Relaxed structures: Fe4Al3B2

In Fe4Al3B2, one Fe atom in 16 (14-fold site) was replaced by Co or Pt. All runs used one cell of 36 atoms, in which the atoms and the lattice relaxed.

Fe4Al3B2 (P4/mmm), relaxed in r2SCAN:
{"group": "P4/mmm", "cell": {"a": 8.011, "c": 2.77}, "sites": [["Al", "1b", 0, 0, 0.5], ["Al", "1d", 0.5, 0.5, 0.5], ["Al", "4o", 0.1562, 0.5, 0.5], ["B", "4k", 0.1968, 0.1968, 0.5], ["Fe", "4j", 0.3222, 0.3222, 0], ["Fe", "4l", 0, 0.2526, 0]]}

Fe4Al3B2 (P4/mmm), relaxed in PBEsol:
{"group": "P4/mmm", "cell": {"a": 8.009, "c": 2.761}, "sites": [["Al", "1b", 0, 0, 0.5], ["Al", "1d", 0.5, 0.5, 0.5], ["Al", "4o", 0.1554, 0.5, 0.5], ["B", "4k", 0.1962, 0.1962, 0.5], ["Fe", "4j", 0.3221, 0.3221, 0], ["Fe", "4l", 0, 0.254, 0]]}

Fe4Al3B2 (P4/mmm), relaxed in HSE06:
{"group": "P4/mmm", "cell": {"a": 7.981, "c": 2.756}, "sites": [["Al", "1b", 0, 0, 0.5], ["Al", "1d", 0.5, 0.5, 0.5], ["Al", "4o", 0.1586, 0.5, 0.5], ["B", "4k", 0.1968, 0.1968, 0.5], ["Fe", "4j", 0.322, 0.322, 0], ["Fe", "4l", 0, 0.2492, 0]]}

Fe4Al3B2 (P4/mmm), relaxed in HSE12s:
{"group": "P4/mmm", "cell": {"a": 7.96, "c": 2.752}, "sites": [["Al", "1b", 0, 0, 0.5], ["Al", "1d", 0.5, 0.5, 0.5], ["Al", "4o", 0.1604, 0.5, 0.5], ["B", "4k", 0.1967, 0.1967, 0.5], ["Fe", "4j", 0.322, 0.322, 0], ["Fe", "4l", 0, 0.2473, 0]]}

Co substituting for Fe (14-fold site) in Fe4Al3B2 (P4/mmm), 1 in 16, relaxed in r2SCAN:
{"group": "Amm2", "cell": {"a": 5.525, "b": 11.336, "c": 11.338}, "sites": [["Al", "4c", 0.2498, 0, 0.9998], ["Al", "4c", 0.2515, 0, 0.5012], ["Al", "8f", 0.2501, 0.1716, 0.6717], ["Al", "8f", 0.2516, 0.1734, 0.328], ["B", "4c", 0.25, 0, 0.8034], ["B", "4c", 0.2522, 0, 0.1952], ["B", "8f", 0.2498, 0.1966, 0.9997], ["Co", "2a", 0, 0, 0.3223], ["Fe", "2a", 0, 0, 0.6777], ["Fe", "2b", 0.5, 0, 0.3225], ["Fe", "2b", 0.5, 0, 0.6783], ["Fe", "4d", 0, 0.1259, 0.1275], ["Fe", "4d", 0, 0.1264, 0.8738], ["Fe", "4d", 0, 0.1772, 0.4993], ["Fe", "4e", 0.5, 0.1261, 0.1266], ["Fe", "4e", 0.5, 0.1261, 0.874], ["Fe", "4e", 0.5, 0.1777, 0.4998]]}

Co substituting for Fe (14-fold site) in Fe4Al3B2 (P4/mmm), 1 in 16, relaxed in PBEsol:
{"group": "Amm2", "cell": {"a": 5.505, "b": 11.335, "c": 11.337}, "sites": [["Al", "4c", 0.2496, 0, 0.9998], ["Al", "4c", 0.2511, 0, 0.501], ["Al", "8f", 0.2501, 0.1721, 0.6722], ["Al", "8f", 0.2513, 0.1736, 0.3277], ["B", "4c", 0.2499, 0, 0.804], ["B", "4c", 0.2521, 0, 0.1947], ["B", "8f", 0.2497, 0.196, 0.9997], ["Co", "2a", 0, 0, 0.3222], ["Fe", "2a", 0, 0, 0.6777], ["Fe", "2b", 0.5, 0, 0.3223], ["Fe", "2b", 0.5, 0, 0.6782], ["Fe", "4d", 0, 0.1272, 0.1287], ["Fe", "4d", 0, 0.1274, 0.8726], ["Fe", "4d", 0, 0.1774, 0.4995], ["Fe", "4e", 0.5, 0.127, 0.873], ["Fe", "4e", 0.5, 0.1273, 0.1275], ["Fe", "4e", 0.5, 0.1777, 0.4998]]}

Co substituting for Fe (14-fold site) in Fe4Al3B2 (P4/mmm), 1 in 16, relaxed in HSE06:
{"group": "Amm2", "cell": {"a": 5.504, "b": 11.285, "c": 11.287}, "sites": [["Al", "4c", 0.2498, 0, 0.9997], ["Al", "4c", 0.2522, 0, 0.5015], ["Al", "8f", 0.2502, 0.1703, 0.6705], ["Al", "8f", 0.2522, 0.1726, 0.3291], ["B", "4c", 0.2499, 0, 0.8033], ["B", "4c", 0.2524, 0, 0.1952], ["B", "8f", 0.2499, 0.1969, 0.9998], ["Co", "2a", 0, 0, 0.322], ["Fe", "2a", 0, 0, 0.678], ["Fe", "2b", 0.5, 0, 0.3223], ["Fe", "2b", 0.5, 0, 0.6787], ["Fe", "4d", 0, 0.1244, 0.126], ["Fe", "4d", 0, 0.125, 0.8755], ["Fe", "4d", 0, 0.1772, 0.499], ["Fe", "4e", 0.5, 0.1245, 0.125], ["Fe", "4e", 0.5, 0.1246, 0.8758], ["Fe", "4e", 0.5, 0.1779, 0.4998]]}

Pt substituting for Fe (14-fold site) in Fe4Al3B2 (P4/mmm), 1 in 16, relaxed in r2SCAN:
{"group": "Amm2", "cell": {"a": 5.544, "b": 11.379, "c": 11.478}, "sites": [["Al", "4c", 0.2485, 0, 0.9977], ["Al", "4c", 0.2583, 0, 0.5065], ["Al", "8f", 0.2491, 0.1716, 0.6711], ["Al", "8f", 0.2598, 0.1806, 0.3307], ["B", "4c", 0.2494, 0, 0.8037], ["B", "4c", 0.2658, 0, 0.1875], ["B", "8f", 0.2486, 0.1961, 0.9997], ["Fe", "2a", 0, 0, 0.6789], ["Fe", "2b", 0.5, 0, 0.3214], ["Fe", "2b", 0.5, 0, 0.6806], ["Fe", "4d", 0, 0.1265, 0.1248], ["Fe", "4d", 0, 0.127, 0.873], ["Fe", "4d", 0, 0.1773, 0.4997], ["Fe", "4e", 0.5, 0.1256, 0.8748], ["Fe", "4e", 0.5, 0.1269, 0.1254], ["Fe", "4e", 0.5, 0.1785, 0.5013], ["Pt", "2a", 0, 0, 0.3245]]}

Pt substituting for Fe (14-fold site) in Fe4Al3B2 (P4/mmm), 1 in 16, relaxed in PBEsol:
{"group": "Amm2", "cell": {"a": 5.518, "b": 11.385, "c": 11.472}, "sites": [["Al", "4c", 0.2485, 0, 0.998], ["Al", "4c", 0.258, 0, 0.5063], ["Al", "8f", 0.2491, 0.1718, 0.6713], ["Al", "8f", 0.2595, 0.1808, 0.33], ["B", "4c", 0.2492, 0, 0.8044], ["B", "4c", 0.2667, 0, 0.187], ["B", "8f", 0.2486, 0.1955, 0.9998], ["Fe", "2a", 0, 0, 0.6788], ["Fe", "2b", 0.5, 0, 0.3212], ["Fe", "2b", 0.5, 0, 0.6806], ["Fe", "4d", 0, 0.1277, 0.872], ["Fe", "4d", 0, 0.1282, 0.1266], ["Fe", "4d", 0, 0.1774, 0.4994], ["Fe", "4e", 0.5, 0.1262, 0.8738], ["Fe", "4e", 0.5, 0.1292, 0.127], ["Fe", "4e", 0.5, 0.1784, 0.501], ["Pt", "2a", 0, 0, 0.3242]]}

Pt substituting for Fe (14-fold site) in Fe4Al3B2 (P4/mmm), 1 in 16, relaxed in HSE06:
{"group": "Amm2", "cell": {"a": 5.53, "b": 11.309, "c": 11.444}, "sites": [["Al", "4c", 0.2492, 0, 0.997], ["Al", "4c", 0.2585, 0, 0.5068], ["Al", "8f", 0.2491, 0.1707, 0.6699], ["Al", "8f", 0.2605, 0.1805, 0.3326], ["B", "4c", 0.2498, 0, 0.8036], ["B", "4c", 0.2656, 0, 0.1873], ["B", "8f", 0.2489, 0.1964, 0], ["Fe", "2a", 0, 0, 0.6795], ["Fe", "2b", 0.5, 0, 0.3215], ["Fe", "2b", 0.5, 0, 0.6809], ["Fe", "4d", 0, 0.1239, 0.1215], ["Fe", "4d", 0, 0.1255, 0.8752], ["Fe", "4d", 0, 0.1772, 0.4999], ["Fe", "4e", 0.5, 0.1241, 0.1229], ["Fe", "4e", 0.5, 0.1247, 0.8763], ["Fe", "4e", 0.5, 0.1785, 0.5017], ["Pt", "2a", 0, 0, 0.3236]]}

Pt substituting for Fe (14-fold site) in Fe4Al3B2 (P4/mmm), 1 in 16, relaxed in HSE12s:
{"group": "Amm2", "cell": {"a": 5.517, "b": 11.266, "c": 11.432}, "sites": [["Al", "4c", 0.2493, 0, 0.9965], ["Al", "4c", 0.2584, 0, 0.5069], ["Al", "8f", 0.2493, 0.1701, 0.6692], ["Al", "8f", 0.2606, 0.1804, 0.3343], ["B", "4c", 0.2493, 0, 0.8035], ["B", "4c", 0.2646, 0, 0.1865], ["B", "8f", 0.2494, 0.1963, 0.0002], ["Fe", "2a", 0, 0, 0.6794], ["Fe", "2b", 0.5, 0, 0.3219], ["Fe", "2b", 0.5, 0, 0.6809], ["Fe", "4d", 0, 0.1225, 0.1197], ["Fe", "4d", 0, 0.1251, 0.8756], ["Fe", "4d", 0, 0.1769, 0.5005], ["Fe", "4e", 0.5, 0.1231, 0.1212], ["Fe", "4e", 0.5, 0.124, 0.8774], ["Fe", "4e", 0.5, 0.1781, 0.502], ["Pt", "2a", 0, 0, 0.3235]]}
